Computed properties of Li2TiCl6 (R-3)

This crystal was derived from Li2HfCl6 (R-3; itself a constructed crystal) by replacing Hf by Ti.

Method
HSE06+D3: hybrid DFT (VASP), gave the structure
r2SCAN+D3(BJ): meta-GGA DFT (our DFT code), relaxed for itself
SevenNet-l3i5+D3(BJ): machine-learned potential, relaxed for itself

Computing times, on virtual CPUs of a shared AMD EPYC server
Method | k-points | One run
HSE06+D3 (VASP) | 3×3×3 | not given
r2SCAN+D3(BJ) (our DFT code) | 5×5×5 | 30 s on 1 CPU
r2SCAN+D3(BJ)-ATM (our DFT code) | 5×5×5 | 17 s on 1 CPU
HSE12s (VASP) | 3×3×3 | not given
SevenNet-l3i5+D3(BJ) | n/a | under 1 s on 1 CPU
One run is the wall time to compute the 9-atom cell from scratch, at fixed geometry with those k-points, plus any analysis of its bands, orbitals and charges, which differs between methods. Semilocal runs correct the energies, forces and stresses of HSE06+D3 (VASP) for a coarse k-mesh, and a single run's time leaves them out.

HSE06+D3 (VASP): In tests on layered crystals, this functional mostly had a layer's own lattice within 1%, but put the layers 2 to 3% too far apart. The HSE06+D3 k-mesh is coarse, which can put its gap about 0.05 eV off.

Structure
Trigonal, R-3 (No. 148, hexagonal axes), with a = 6.187 Å, c = 17.681 Å
Li 6c (0, 0, 0.3325)
Cl 18f (0.0018, 0.3098, 0.0761)
Ti 3a (0, 0, 0)

Li has 6 Cl at 2.53 Å; Ti has 6 Cl at 2.34 Å.

Properties
Property | Method and value
Band gap (eV) | HSE06+D3 gives 3.59, r2SCAN+D3(BJ) gives 2.42
Formation energy (eV/atom) | r2SCAN+D3(BJ) gives −1.994, SevenNet-l3i5+D3(BJ) gives −1.803
Volume per atom (Å³) | HSE06+D3 gives 21.71, r2SCAN+D3(BJ) gives 20.88, SevenNet-l3i5+D3(BJ) gives 20.63
Bulk modulus (GPa) | SevenNet-l3i5+D3(BJ) gives 21
Harmonic-mean hole mass (m_e) | r2SCAN+D3(BJ) gives 1.35

In HSE06+D3 the gap is nearly direct. r2SCAN+rVV10 in the program VASP has no result, as its relaxation didn't settle in 14 steps.

Stability
At 0 K, HSE06+D3 finds no imaginary vibration at the zone centre.